Relaxed structures from a DFT study of an O vacancy in a stack of amorphous Al2O3 between W(110) electrodes

They can include metastable forms and reference structures, such as a clean host or a free molecule. Learned potentials proposed many of the starting structures, and made any amorphous part.

A periodic cell (Al66O98W80), relaxed in r2SCAN:
244
Lattice="10.3903 0 0 -0.9665 10.9352 0 0.3801 0.9624 27.1778" pbc="T T T"
W 9.999 0.857 0.005
W 1.927 2.982 0.049
W 9.168 9.127 0.015
W 2.128 0.213 0.072
W 6.855 7.1 0.084
W 1.346 8.527 0.093
W 6.48 9.896 0.091
W 4.393 5.016 0.156
W 6.059 0.61 2.241
W 0.75 1.978 2.212
W 8.483 2.646 2.166
W 5.845 3.327 2.225
W 3.146 3.995 2.242
W 0.479 4.733 2.173
W 8.246 5.377 2.163
W 2.913 6.776 2.225
W 0.247 7.431 2.199
W 8.011 8.107 2.232
W 5.318 8.808 2.239
W 2.677 9.48 2.216
W 7.751 10.857 2.213
W 3.428 1.266 2.254
W 5.584 6.089 2.265
W 0.007 10.183 2.278
W 9.677 3.678 4.44
W 7.033 4.352 4.436
W 1.695 5.737 4.443
W 2.188 0.259 4.475
W 9.914 0.951 4.481
W 7.27 1.614 4.453
W 4.613 2.305 4.461
W 1.939 2.996 4.456
W 4.353 5.056 4.458
W 9.429 6.417 4.467
W 6.777 7.099 4.465
W 4.11 7.789 4.47
W 1.454 8.462 4.479
W 9.191 9.149 4.489
W 6.536 9.824 4.486
W 3.879 10.508 4.49
W 6.081 0.597 6.738
W 3.397 1.292 6.715
W 0.764 1.953 6.729
W 8.482 2.654 6.705
W 5.815 3.331 6.651
W 3.165 4.004 6.667
W 0.494 4.71 6.678
W 8.212 5.423 6.663
W 5.562 6.058 6.676
W 2.891 6.763 6.717
W 0.234 7.453 6.738
W 7.99 8.139 6.738
W 5.343 8.799 6.739
W 2.661 9.492 6.725
W 7.759 10.848 6.739
W 0.029 10.162 6.757
W 9.624 3.753 8.791
W 1.753 5.645 8.826
W 9.921 0.871 8.922
W 7.219 1.699 8.908
W 4.584 2.218 8.92
W 1.943 3.033 8.92
W 7.009 4.303 8.889
W 4.328 4.997 8.871
W 9.481 6.449 8.932
W 4.094 7.666 8.937
W 3.867 10.463 8.908
W 6.816 7.085 8.951
W 9.179 9.185 9.019
W 6.561 9.761 9.013
W 1.31 11.093 9.014
W 1.545 8.482 9.061
O 0.222 2.505 10.109
O 2.946 1.831 10.314
O 0.832 6.838 10.283
O 8.285 0.564 10.364
O 5.071 9.975 10.449
Al 5.688 3.477 11.112
Al 5.293 6.427 11.123
Al 8.12 4.969 11.166
Al 7.834 7.719 11.277
O 8.609 9.299 11.29
Al 6.12 0.466 11.597
Al 2.16 7.063 11.597
Al 1.992 10.07 11.628
Al 0.134 2.766 11.837
O 6.376 5.007 12.104
O 3.724 6.108 12.117
O 8.777 6.46 12.146
Al 8.046 10.772 12.115
Al 3.05 1.875 12.189
O 6.341 2.164 12.189
O 9.428 4.082 12.164
O 1.767 3.193 12.314
O 4.219 3.35 12.343
O 3.476 11.14 12.362
O 1.006 11.359 12.427
O 9.923 1.296 12.5
O 6.227 7.486 12.553
O 1.627 8.558 12.621
O 6.359 10.47 12.639
O 1.346 5.841 12.67
Al 2.78 4.636 12.83
Al 10.05 5.546 12.969
Al 5.934 9.002 13.486
Al 0.759 0.539 13.744
Al 5.361 2.622 13.686
Al 6.15 5.834 13.675
O 8.845 10.282 13.875
O 4.291 9.294 14.104
O 3.68 1.727 14.245
Al 0.908 8.541 14.287
Al 3.738 11.061 14.403
O 6.113 1.22 14.585
O 0.865 2.184 14.604
O 5.637 4.172 14.581
O 2.914 4.348 14.595
O 9.96 5.096 14.678
O 4.889 6.624 14.756
O 0.898 10.245 14.832
O 8.189 3.083 14.92
O 7.451 5.993 14.914
O 9.726 7.844 14.931
O 6.918 8.614 14.905
Al 9.923 3.334 15.062
Al 3.837 7.983 15.238
Al 8.555 9.221 15.231
O 2.113 7.718 15.28
Al 2.572 2.658 15.377
Al 7.46 1.557 15.756
Al 7.052 4.266 15.822
Al 4.147 4.956 15.846
Al 9.128 6.306 15.803
Al 6.287 7.243 15.997
O 3.364 10.581 16.19
O 9.208 1.28 16.41
Al 1.592 10.495 16.49
O 4.896 8.343 16.65
O 2.009 1.244 16.696
O 0.319 3.439 16.713
O 3.554 3.414 16.744
O 6.588 2.785 16.765
O 5.831 5.455 16.779
O 6.176 10.971 16.751
O 3.241 6.141 16.92
O 8.748 9.668 16.933
Al 1.695 7.199 17.048
O 8.338 4.934 17.067
Al 0.365 1.714 17.153
O 0.141 6.221 17.154
O 7.684 7.301 17.17
Al 4.79 10.029 17.221
O 1.274 8.994 17.347
Al 9.933 4.614 17.746
Al 7.732 11.06 17.765
Al 6.923 5.801 18.208
Al 8.468 8.513 18.327
Al 6.42 2.565 18.451
Al 3.374 3.099 18.458
O 10.341 0.873 18.672
Al 3.752 6.354 18.66
O 2.325 7.381 18.826
O 7.765 1.493 18.92
O 4.752 2.018 18.907
O 5.467 6.75 19.029
O 7.368 9.758 19.015
O 4.658 10.244 18.989
O 9.768 3.747 19.241
O 6.635 4.225 19.157
Al 1.402 8.892 19.205
O 1.814 10.737 19.164
O 1.897 2.577 19.312
O 3.509 4.686 19.277
O -0.36 8.339 19.33
O 7.944 6.987 19.625
Al 1.397 0.885 19.727
Al 3.545 11.369 19.789
Al 8.871 2.179 20.183
Al 6.271 10.476 20.262
Al 0.722 3.767 20.477
Al 9.552 7.084 20.48
Al 6.309 7.299 20.463
Al 6.492 4.149 20.919
O 0.089 5.581 20.933
Al 3.554 4.73 21.074
O 1.811 8.807 21.066
O 5.066 11.663 21.101
O 10.337 2.365 21.211
O 6.092 8.87 21.246
O 7.641 11.508 21.23
O 3.614 0.77 21.326
O 7.656 2.945 21.32
O 3.691 6.438 21.253
O 0.089 10.985 21.27
O 4.869 3.576 21.421
O 6.585 5.84 21.485
O 2.121 3.886 21.629
Al 1.609 10.368 21.919
Al 2.721 7.618 22.071
Al 4.717 1.896 22.165
O 9.438 7.535 22.195
Al 10.251 0.905 22.373
Al 7.377 1.355 22.406
Al -0.078 5.941 22.719
O 3.843 8.82 22.815
Al 7.164 6.075 23.127
Al 5.723 9.074 23.081
O 8.65 5.154 23.234
O 1.538 6.734 23.173
O 6.041 2.11 23.337
Al 2.055 3.247 23.316
O 6.367 10.698 23.44
O 1.135 1.694 23.499
O 7.154 7.843 23.516
O 8.977 10.34 23.523
O 8.864 1.905 23.594
O 3.557 2.076 23.641
Al 8.871 8.554 23.594
O 1.809 10.261 23.676
O 0.505 4.402 23.781
Al 9.204 3.659 24.126
O 3.056 4.581 24.054
O 5.742 5.708 24.067
Al 3.385 9.524 24.438
Al 7.693 11.14 24.618
Al 1.31 11.755 24.593
Al 1.784 5.688 24.674
Al 5.054 1.978 24.82
O 5.08 8.686 24.827
O 9.656 7.659 24.898
Al 4.545 4.715 25.059
O 3.965 11.117 25.055
Al 5.794 7.112 25.251
O 8.43 4.065 25.711
O 2.774 8.534 25.837
O 7.84 9.678 25.841
W 9.893 7.331 26.749
W 7.677 2.553 27.1
W 2.087 6.658 27.09
W 4.258 11.418 27.113
W 5.037 3.199 27.166
W 10.087 4.598 27.151
W 7.407 5.38 27.164
W 4.509 8.694 27.156

A periodic cell (Al66O98W80), relaxed in r2SCAN:
244
Lattice="10.3903 0 0 -0.9665 10.9352 0 0.3801 0.9624 27.1778" pbc="T T T"
W 2.071 0.282 0.071
W 1.913 3.046 0.072
W 6.96 4.498 0.072
W 6.793 7.191 0.103
W 1.295 8.59 0.083
W 6.428 9.942 0.085
W 4.319 5.073 0.155
W 6.011 0.67 2.234
W 0.695 2.028 2.209
W 8.442 2.706 2.187
W 3.097 4.035 2.248
W 0.434 4.795 2.199
W 8.199 5.442 2.207
W 2.871 6.828 2.231
W 0.199 7.49 2.2
W 7.967 8.168 2.233
W 5.279 8.863 2.247
W 2.636 9.528 2.215
W 7.711 10.915 2.204
W 3.379 1.308 2.259
W 5.786 3.384 2.256
W 5.531 6.139 2.287
W -0.041 10.236 2.275
W 1.654 5.779 4.449
W 2.148 0.302 4.481
W 9.875 0.997 4.486
W 7.23 1.659 4.461
W 4.571 2.347 4.467
W 1.9 3.037 4.464
W 9.636 3.722 4.454
W 6.99 4.398 4.457
W 4.31 5.103 4.47
W 9.389 6.467 4.479
W 6.735 7.149 4.478
W 4.068 7.837 4.481
W 1.415 8.505 4.481
W 9.152 9.197 4.495
W 6.496 9.874 4.487
W 3.841 10.55 4.495
W 6.044 0.635 6.742
W 3.359 1.33 6.72
W 0.727 1.992 6.737
W 8.444 2.693 6.714
W 5.776 3.37 6.663
W 3.126 4.044 6.675
W 0.457 4.749 6.686
W 8.174 5.463 6.675
W 5.523 6.098 6.686
W 2.855 6.804 6.729
W 0.199 7.493 6.744
W 7.954 8.181 6.743
W 5.308 8.84 6.748
W 2.624 9.531 6.733
W 7.723 10.888 6.744
W -0.008 10.201 6.763
W 9.591 3.789 8.8
W 1.717 5.679 8.835
W 9.88 0.9 8.929
W 7.182 1.729 8.914
W 4.546 2.251 8.923
W 1.906 3.067 8.929
W 6.971 4.338 8.898
W 4.289 5.033 8.883
W 9.447 6.483 8.94
W 3.83 10.502 8.911
W 6.786 7.118 8.957
W 4.06 7.703 8.953
W 9.145 9.218 9.026
W 6.528 9.794 9.014
W 1.272 11.122 9.023
W 1.511 8.515 9.069
O 0.188 2.532 10.115
O 2.914 1.853 10.318
O 0.801 6.875 10.291
O 8.243 0.581 10.379
O 5.034 9.983 10.447
Al 5.676 3.475 11.117
Al 5.289 6.433 11.124
Al 8.116 4.97 11.173
Al 7.829 7.725 11.276
O 8.608 9.306 11.293
Al 6.12 0.458 11.606
Al 2.159 7.062 11.586
Al 1.999 10.068 11.633
Al 0.121 2.769 11.846
O 6.379 4.995 12.106
O 3.723 6.104 12.121
O 8.771 6.464 12.147
Al 8.041 10.772 12.119
Al 3.035 1.881 12.19
O 6.332 2.158 12.19
O 9.416 4.083 12.177
O 1.754 3.197 12.321
O 4.21 3.345 12.347
O 3.478 11.124 12.374
O 1.008 11.356 12.428
O 9.922 1.292 12.502
O 6.226 7.476 12.558
O 1.637 8.554 12.621
O 6.356 10.455 12.643
O 1.341 5.844 12.666
Al 2.773 4.638 12.832
Al 10.045 5.55 12.974
Al 5.94 8.989 13.495
Al 0.762 0.526 13.745
Al 5.353 2.607 13.689
Al 6.159 5.822 13.673
O 8.845 10.275 13.879
O 4.298 9.276 14.114
O 3.681 1.717 14.248
Al 0.922 8.523 14.285
Al 3.738 11.045 14.403
O 6.114 1.205 14.583
O 0.873 2.167 14.6
O 5.64 4.155 14.586
O 2.913 4.337 14.596
O 9.969 5.085 14.68
O 4.901 6.601 14.757
O 0.906 10.227 14.833
O 8.202 3.062 14.916
O 7.462 5.969 14.911
O 9.738 7.826 14.925
O 6.931 8.593 14.908
Al 9.935 3.321 15.056
Al 3.849 7.957 15.24
Al 8.569 9.204 15.229
O 2.125 7.698 15.28
Al 2.571 2.644 15.379
Al 7.47 1.537 15.748
Al 7.066 4.246 15.818
Al 4.164 4.931 15.833
Al 9.137 6.293 15.81
Al 6.304 7.217 16
O 3.37 10.56 16.193
O 9.221 1.26 16.415
Al 1.598 10.471 16.494
O 2.01 1.219 16.699
O 0.343 3.419 16.701
O 3.571 3.391 16.735
O 4.911 8.314 16.654
O 6.188 10.939 16.729
O 6.601 2.765 16.76
O 5.854 5.437 16.783
O 3.261 6.117 16.908
O 8.778 9.649 16.931
Al 1.714 7.173 17.045
O 8.358 4.906 17.066
Al 0.372 1.698 17.163
O 0.16 6.2 17.157
O 7.725 7.275 17.153
Al 4.802 10.003 17.211
O 1.284 8.965 17.35
Al 9.958 4.59 17.74
Al 7.736 11.028 17.752
Al 6.959 5.768 18.21
Al 8.501 8.482 18.32
Al 6.449 2.539 18.446
Al 3.407 3.076 18.449
Al 3.79 6.329 18.639
O 10.348 0.869 18.696
O 2.359 7.353 18.822
O 7.787 1.457 18.89
O 4.78 1.989 18.897
O 5.503 6.707 19.039
O 7.382 9.712 18.992
O 4.68 10.207 18.98
O 9.813 3.708 19.227
O 6.675 4.192 19.159
Al 1.424 8.858 19.206
O 1.838 10.708 19.156
O 1.931 2.548 19.296
O 3.553 4.663 19.265
O -0.337 8.292 19.342
O 7.975 6.925 19.613
Al 1.429 0.861 19.729
Al 3.574 11.34 19.775
Al 8.932 2.101 20.14
Al 6.292 10.411 20.247
Al 0.772 3.721 20.462
Al 9.579 7.013 20.475
Al 6.345 7.223 20.485
Al 6.566 4.098 20.924
O 0.128 5.518 20.939
Al 3.621 4.703 21.06
O 1.839 8.773 21.057
O 5.1 11.62 21.081
O 10.385 2.315 21.195
O 6.119 8.807 21.233
O 7.677 11.436 21.18
O 7.723 2.881 21.294
O 3.762 6.412 21.265
O 0.132 10.943 21.264
O 2.684 11.682 21.315
O 4.933 3.544 21.409
O 6.687 5.777 21.518
O 2.193 3.842 21.592
Al 1.657 10.338 21.911
Al 2.765 7.593 22.056
Al 4.768 1.863 22.152
O 9.45 7.428 22.202
Al 10.287 0.846 22.356
Al 7.419 1.291 22.362
Al -0.011 5.873 22.729
O 3.856 8.823 22.789
Al 5.742 9.016 23.061
Al 7.264 6.014 23.172
O 1.585 6.72 23.167
O 6.101 2.064 23.317
Al 2.151 3.235 23.289
O 8.722 5.027 23.356
O 6.386 10.637 23.401
O 1.168 1.697 23.492
O 8.921 1.771 23.51
O 7.194 7.802 23.511
O 9.014 10.273 23.495
O 3.612 2.067 23.626
Al 8.905 8.498 23.569
O 0.635 4.354 23.712
O 1.837 10.263 23.667
Al 9.437 3.464 24.02
O 3.154 4.592 24.01
O 5.824 5.695 24.096
Al 3.41 9.525 24.424
Al 7.711 11.051 24.569
Al 1.345 11.753 24.595
Al 1.898 5.694 24.664
Al 5.119 1.975 24.809
O 5.084 8.663 24.795
O 9.67 7.674 24.909
Al 4.618 4.715 25.047
O 3.973 11.121 25.059
Al 5.81 7.115 25.27
O 9.353 3.223 25.771
O 2.746 8.591 25.836
O 7.794 9.682 25.842
W 9.807 7.344 26.766
W 10.308 1.898 27.141
W 7.605 2.673 27.138
W 2.029 6.696 27.105
W 4.21 11.463 27.125
W 5.033 3.251 27.151
W 9.995 4.731 27.172
W 4.456 8.731 27.174
W 9.51 10.19 27.175

A periodic cell (Al66O98W80), relaxed in r2SCAN:
244
Lattice="10.3903 0 0 -0.9665 10.9352 0 0.3801 0.9624 27.1778" pbc="T T T"
W 2.08 0.154 0.036
W 4.63 2.227 -0.002
W 1.916 2.956 0.019
W 9.142 9.09 0.005
W 3.872 10.42 0.031
W 9.95 0.829 0.06
W 4.396 4.977 0.138
W 6.85 7.069 0.096
W 1.328 8.48 0.086
W 6.047 0.562 2.227
W 3.399 1.238 2.246
W 0.73 1.942 2.209
W 8.467 2.62 2.183
W 5.835 3.286 2.222
W 3.128 3.962 2.231
W 0.475 4.699 2.179
W 8.236 5.34 2.17
W 2.906 6.742 2.223
W 0.237 7.397 2.201
W 7.992 8.077 2.24
W 5.324 8.767 2.225
W 2.659 9.442 2.217
W 7.734 10.822 2.213
W 5.567 6.046 2.263
W -0.011 10.148 2.291
W 9.666 3.648 4.445
W 7.019 4.322 4.439
W 1.687 5.708 4.443
W 2.175 0.231 4.475
W 9.901 0.921 4.483
W 7.259 1.583 4.455
W 4.602 2.273 4.455
W 1.93 2.966 4.456
W 4.345 5.025 4.452
W 9.419 6.389 4.469
W 6.768 7.067 4.47
W 4.103 7.761 4.462
W 1.447 8.431 4.48
W 9.182 9.121 4.493
W 6.524 9.794 4.483
W 3.869 10.478 4.482
W 5.804 3.304 6.65
W 6.07 0.571 6.739
W 3.389 1.264 6.714
W 0.756 1.928 6.731
W 8.473 2.627 6.707
W 3.156 3.977 6.665
W 0.485 4.686 6.68
W 8.203 5.397 6.665
W 5.551 6.031 6.673
W 2.882 6.736 6.716
W 0.225 7.429 6.74
W 7.979 8.113 6.74
W 5.334 8.775 6.735
W 2.651 9.468 6.722
W 7.75 10.821 6.741
W 0.019 10.137 6.757
W 9.617 3.736 8.792
W 1.746 5.627 8.826
W 9.917 0.852 8.924
W 7.212 1.683 8.907
W 4.577 2.203 8.918
W 1.937 3.011 8.919
W 7.001 4.285 8.885
W 4.323 4.977 8.868
W 9.47 6.43 8.934
W 4.082 7.647 8.926
W 3.86 10.438 8.913
W 6.809 7.071 8.95
W 9.174 9.168 9.023
W 6.553 9.745 9.014
W 1.305 11.077 9.018
W 1.535 8.462 9.054
O 0.215 2.491 10.11
O 2.947 1.816 10.315
O 0.831 6.829 10.282
O 8.286 0.555 10.353
O 5.071 9.983 10.453
Al 5.677 3.481 11.114
Al 5.28 6.433 11.126
Al 8.111 4.966 11.167
Al 7.814 7.718 11.286
O 8.597 9.295 11.285
Al 6.115 0.472 11.606
Al 2.148 7.067 11.606
Al 1.99 10.082 11.642
Al 0.131 2.769 11.839
O 6.362 5.021 12.097
O 3.712 6.116 12.112
O 8.768 6.46 12.139
Al 8.049 10.769 12.126
Al 3.049 1.881 12.197
O 6.336 2.172 12.185
O 9.424 4.086 12.158
O 1.768 3.204 12.298
O 4.215 3.36 12.342
O 3.469 11.151 12.36
O 0.999 11.369 12.429
O 9.917 1.299 12.495
O 6.218 7.5 12.544
O 1.627 8.565 12.624
O 6.358 10.479 12.64
O 1.336 5.846 12.674
Al 2.772 4.644 12.835
Al 10.039 5.551 12.972
Al 5.927 9.014 13.49
Al 5.357 2.636 13.69
Al 6.142 5.839 13.679
Al 0.757 0.553 13.752
O 8.845 10.291 13.873
O 4.285 9.313 14.104
O 3.674 1.743 14.243
Al 0.91 8.555 14.298
Al 3.737 11.079 14.418
O 6.112 1.238 14.582
O 0.865 2.207 14.583
O 5.64 4.188 14.574
O 2.912 4.366 14.599
O 9.954 5.107 14.677
O 4.883 6.644 14.752
O 0.898 10.262 14.836
O 8.189 3.093 14.913
O 7.451 6.009 14.901
O 9.726 7.861 14.925
O 6.921 8.628 14.899
Al 9.922 3.342 15.067
Al 3.838 8.005 15.247
Al 8.556 9.236 15.235
O 2.115 7.744 15.299
Al 2.564 2.676 15.386
Al 7.462 1.576 15.756
Al 7.057 4.282 15.819
Al 9.127 6.326 15.801
Al 4.14 4.979 15.861
Al 6.288 7.261 15.994
O 3.363 10.605 16.195
O 9.224 1.305 16.417
Al 1.59 10.525 16.496
O 4.902 8.367 16.648
O 1.995 1.267 16.689
O 3.566 3.43 16.741
O 0.335 3.466 16.703
O 6.177 10.977 16.727
O 6.593 2.803 16.765
O 5.839 5.479 16.765
O 3.244 6.159 16.947
O 8.762 9.693 16.934
O 8.354 4.955 17.05
O 0.15 6.26 17.147
Al 1.706 7.235 17.076
Al 0.371 1.754 17.194
O 7.7 7.321 17.152
Al 4.788 10.05 17.233
O 1.29 9.037 17.373
Al 9.957 4.654 17.732
Al 7.719 11.073 17.751
Al 6.931 5.825 18.194
Al 8.482 8.529 18.328
Al 6.441 2.58 18.458
Al 3.409 3.122 18.46
O 10.313 0.95 18.727
Al 3.751 6.372 18.701
O 2.328 7.414 18.846
O 7.787 1.492 18.875
O 4.774 2.038 18.915
O 5.477 6.778 19.018
O 7.36 9.764 18.996
O 4.654 10.262 18.999
O 6.648 4.258 19.125
O 9.813 3.794 19.224
Al 1.406 8.949 19.235
O 1.804 10.805 19.225
O 1.921 2.626 19.279
O 3.567 4.692 19.302
O -0.356 8.379 19.345
O 7.96 7.018 19.61
Al 1.373 0.982 19.824
Al 3.564 11.402 19.83
Al 8.987 2.137 20.074
Al 6.287 10.483 20.261
Al 6.329 7.317 20.444
Al 0.752 3.823 20.473
Al 9.549 7.139 20.512
Al 6.564 4.166 20.886
O 0.086 5.629 20.956
O 6.119 0.791 21.061
O 10.459 2.321 21.11
Al 3.615 4.706 21.108
O 1.807 8.816 21.076
O 7.75 2.958 21.184
O 6.103 8.87 21.248
O 7.721 11.474 21.197
O 3.697 6.43 21.256
O 0.123 11.015 21.325
O 2.77 11.655 21.431
O 4.973 3.582 21.459
O 6.614 5.863 21.468
O 2.143 3.898 21.631
Al 1.629 10.379 21.956
Al 2.706 7.61 22.056
O 9.373 7.566 22.236
Al 7.53 1.425 22.301
Al 4.852 1.9 22.265
Al 10.236 0.943 22.434
Al -0.101 5.993 22.742
O 3.824 8.807 22.815
Al 7.175 6.103 23.111
Al 5.693 9.072 23.063
O 8.646 5.185 23.235
O 1.526 6.762 23.185
Al 2.066 3.196 23.31
O 6.239 2.036 23.41
O 8.942 2.055 23.376
O 6.298 10.693 23.388
O 3.619 2.26 23.51
O 1.131 1.662 23.586
O 7.117 7.855 23.59
O 9.378 10.303 23.635
Al 8.862 8.603 23.709
O 1.726 10.166 23.726
O 0.511 4.423 23.783
Al 9.212 3.67 24.044
O 3.053 4.609 24.05
O 5.763 5.689 24.067
Al 3.308 9.497 24.423
Al 1.769 5.675 24.647
Al 0.386 11.096 24.62
Al 5.707 11.742 24.723
O 5.031 8.696 24.843
O 9.646 7.551 24.918
O 3.972 11.153 24.892
Al 4.571 4.645 25.002
Al 3.968 1.804 25.173
Al 5.817 7.132 25.211
O 8.517 3.986 25.703
O 2.748 8.489 25.835
O 7.907 9.494 25.957
W 9.898 7.262 26.767
W 7.638 2.525 27.08
W 2.091 6.618 27.094
W 4.51 8.657 27.135
W 10.066 4.561 27.165
W 7.396 5.335 27.162
W 6.886 10.833 27.171

A periodic cell (Al66O98W80), relaxed in r2SCAN:
244
Lattice="10.3903 0 0 -0.9665 10.9352 0 0.3801 0.9624 27.1778" pbc="T T T"
W 9.938 0.934 0.003
W 1.94 3.059 0.042
W 6.805 7.255 0.048
W 2.073 0.283 0.07
W 6.971 4.502 0.068
W 1.287 8.592 0.075
W 6.45 10.014 0.067
W 4.364 5.098 0.154
W 6.03 0.679 2.225
W 3.398 1.319 2.245
W 0.716 2.042 2.199
W 8.462 2.724 2.189
W 5.808 3.396 2.243
W 3.117 4.05 2.229
W 0.451 4.801 2.176
W 8.218 5.467 2.177
W 2.88 6.835 2.217
W 0.203 7.502 2.186
W 7.974 8.193 2.209
W 5.286 8.871 2.232
W 2.651 9.535 2.197
W 7.732 10.93 2.208
W 5.541 6.161 2.271
W -0.027 10.249 2.277
W 7.248 1.672 4.45
W 9.655 3.738 4.44
W 7.01 4.415 4.444
W 1.671 5.79 4.432
W 2.166 0.312 4.467
W 9.892 1.008 4.477
W 4.589 2.36 4.454
W 1.917 3.049 4.451
W 4.331 5.114 4.452
W 9.403 6.481 4.464
W 6.754 7.161 4.463
W 4.088 7.848 4.461
W 1.431 8.513 4.466
W 9.167 9.207 4.487
W 6.514 9.886 4.476
W 3.859 10.559 4.477
W 5.795 3.382 6.649
W 6.062 0.645 6.728
W 3.378 1.338 6.706
W 0.746 2 6.727
W 8.462 2.704 6.702
W 3.144 4.054 6.662
W 0.475 4.757 6.676
W 8.192 5.473 6.663
W 5.541 6.11 6.673
W 2.873 6.811 6.71
W 0.219 7.502 6.732
W 7.97 8.19 6.733
W 5.325 8.848 6.73
W 2.643 9.54 6.718
W 7.741 10.897 6.734
W 0.011 10.209 6.751
W 9.615 3.795 8.79
W 1.739 5.691 8.816
W 9.899 0.91 8.921
W 7.2 1.735 8.899
W 4.567 2.263 8.907
W 1.931 3.073 8.92
W 6.991 4.348 8.885
W 4.312 5.044 8.866
W 9.467 6.488 8.93
W 4.091 7.718 8.942
W 3.853 10.512 8.891
W 6.809 7.123 8.95
W 1.531 8.521 9.048
W 9.166 9.226 9.02
W 6.553 9.806 9.002
W 1.294 11.13 9.013
O 0.212 2.538 10.104
O 2.945 1.849 10.302
O 0.824 6.884 10.276
O 8.242 0.569 10.356
O 5.049 9.973 10.427
Al 5.705 3.467 11.113
Al 5.317 6.435 11.124
Al 8.148 4.964 11.164
Al 7.861 7.717 11.285
O 8.642 9.297 11.298
Al 6.157 0.442 11.598
Al 2.167 7.049 11.579
Al 2.031 10.072 11.63
Al 0.153 2.758 11.847
O 9.436 4.068 12.146
O 6.403 4.995 12.089
O 3.737 6.101 12.091
O 8.802 6.446 12.146
Al 8.075 10.751 12.144
Al 3.071 1.878 12.187
O 6.366 2.144 12.176
O 1.795 3.2 12.28
O 4.249 3.341 12.332
O 3.51 11.115 12.349
O 1.036 11.356 12.416
O 9.955 1.271 12.474
O 6.261 7.47 12.546
O 1.665 8.545 12.592
O 6.384 10.436 12.631
O 1.355 5.834 12.66
Al 2.798 4.633 12.82
Al 10.064 5.507 12.987
Al 5.971 8.975 13.496
Al 5.394 2.596 13.686
Al 6.198 5.802 13.674
Al 0.794 0.528 13.75
O 8.854 10.296 13.902
O 4.328 9.272 14.098
O 3.713 1.707 14.217
Al 0.946 8.501 14.257
Al 3.777 11.042 14.402
O 0.906 2.189 14.547
O 6.154 1.202 14.59
O 5.687 4.147 14.569
O 2.948 4.332 14.574
O 9.992 5.029 14.685
O 4.934 6.597 14.739
O 0.933 10.2 14.793
O 8.234 3.041 14.926
O 7.499 5.963 14.908
O 9.757 7.817 14.897
O 6.966 8.581 14.904
Al 9.969 3.248 15.156
Al 3.88 7.953 15.226
Al 8.599 9.201 15.242
O 2.156 7.692 15.254
Al 2.582 2.623 15.354
Al 7.524 1.546 15.776
Al 7.102 4.237 15.825
Al 4.187 4.917 15.824
Al 9.178 6.268 15.779
Al 6.327 7.209 15.997
O 3.396 10.553 16.179
O 9.33 1.372 16.537
Al 1.606 10.456 16.457
O 2.005 1.187 16.625
O 4.941 8.318 16.631
O 3.618 3.36 16.688
O 0.445 3.472 16.747
O 6.258 10.94 16.717
O 6.622 2.762 16.768
O 5.877 5.423 16.765
O 3.279 6.108 16.896
O 8.797 9.645 16.946
Al 1.736 7.177 17.017
O 8.4 4.902 17.069
O 0.174 6.246 17.106
O 7.706 7.267 17.183
Al 4.848 10.008 17.189
O 1.296 8.956 17.334
Al 0.535 1.819 17.441
Al 10.024 4.658 17.749
Al 7.799 11.055 17.77
Al 6.952 5.764 18.212
Al 8.477 8.474 18.333
Al 3.398 3.007 18.384
Al 6.443 2.532 18.452
Al 3.748 6.277 18.651
O 10.276 0.847 18.844
O 2.321 7.308 18.811
O 7.764 1.442 18.904
O 4.78 1.955 18.891
O 1.894 2.323 18.982
O 5.459 6.672 19.03
O 7.368 9.712 18.993
O 4.678 10.184 18.956
O 6.646 4.191 19.157
O 3.484 4.59 19.225
Al 1.391 8.808 19.201
O 1.818 10.625 19.202
O 9.896 3.87 19.276
O -0.375 8.283 19.372
O 7.919 6.949 19.653
Al 1.441 0.797 19.774
Al 3.564 11.304 19.777
Al 8.888 1.982 20.191
Al 6.248 10.361 20.238
Al 6.287 7.196 20.479
Al 9.457 7.131 20.618
Al 0.424 3.973 20.778
Al 6.482 4.074 20.915
Al 3.503 4.661 21.01
O 1.774 8.738 21.069
O 5.037 11.554 21.068
O -0.09 5.645 21.214
O 3.672 6.372 21.196
O 7.622 11.391 21.225
O 10.245 2.386 21.301
O 7.615 2.825 21.263
O 6.074 8.765 21.253
O 0.075 10.977 21.339
O 2.611 11.676 21.296
O 4.83 3.528 21.392
O 6.595 5.754 21.523
O 2.052 3.832 21.562
Al 1.602 10.304 21.914
Al 2.718 7.557 22.046
Al 4.654 1.87 22.15
O 9.247 7.609 22.298
Al 10.189 0.821 22.439
Al 7.312 1.266 22.35
O 3.801 8.805 22.78
Al 10.177 6.137 23.046
Al 5.661 9.01 23.057
Al 7.13 5.96 23.186
O 1.595 6.744 23.186
O 5.993 2.053 23.297
Al 2.027 3.249 23.298
O 8.537 4.956 23.414
O 6.273 10.627 23.386
O 8.794 1.772 23.534
O 1.051 1.718 23.556
O 3.502 2.06 23.618
O 8.892 10.268 23.63
O 7.059 7.734 23.693
O 1.775 10.261 23.672
O 0.531 4.393 23.769
Al 8.838 8.459 23.907
Al 9.345 3.461 24.03
O 3.057 4.566 24.018
O 5.66 5.692 24.084
Al 3.336 9.518 24.416
O 9.833 7.062 24.642
Al 7.538 11.118 24.608
Al 1.275 11.757 24.593
Al 1.806 5.687 24.654
Al 5.026 1.981 24.796
O 4.978 8.678 24.818
Al 4.508 4.716 25.058
O 3.901 11.125 25.057
Al 5.825 7.157 25.195
O 9.323 3.17 25.793
O 2.706 8.571 25.844
O 8.651 8.765 25.801
W 9.831 7.286 26.758
W 7.617 2.722 27.132
W 5.031 3.266 27.141
W 2.065 6.705 27.094
W 4.516 8.75 27.124
W 9.502 10.181 27.11
W 4.224 11.481 27.101
W 10.035 4.701 27.152
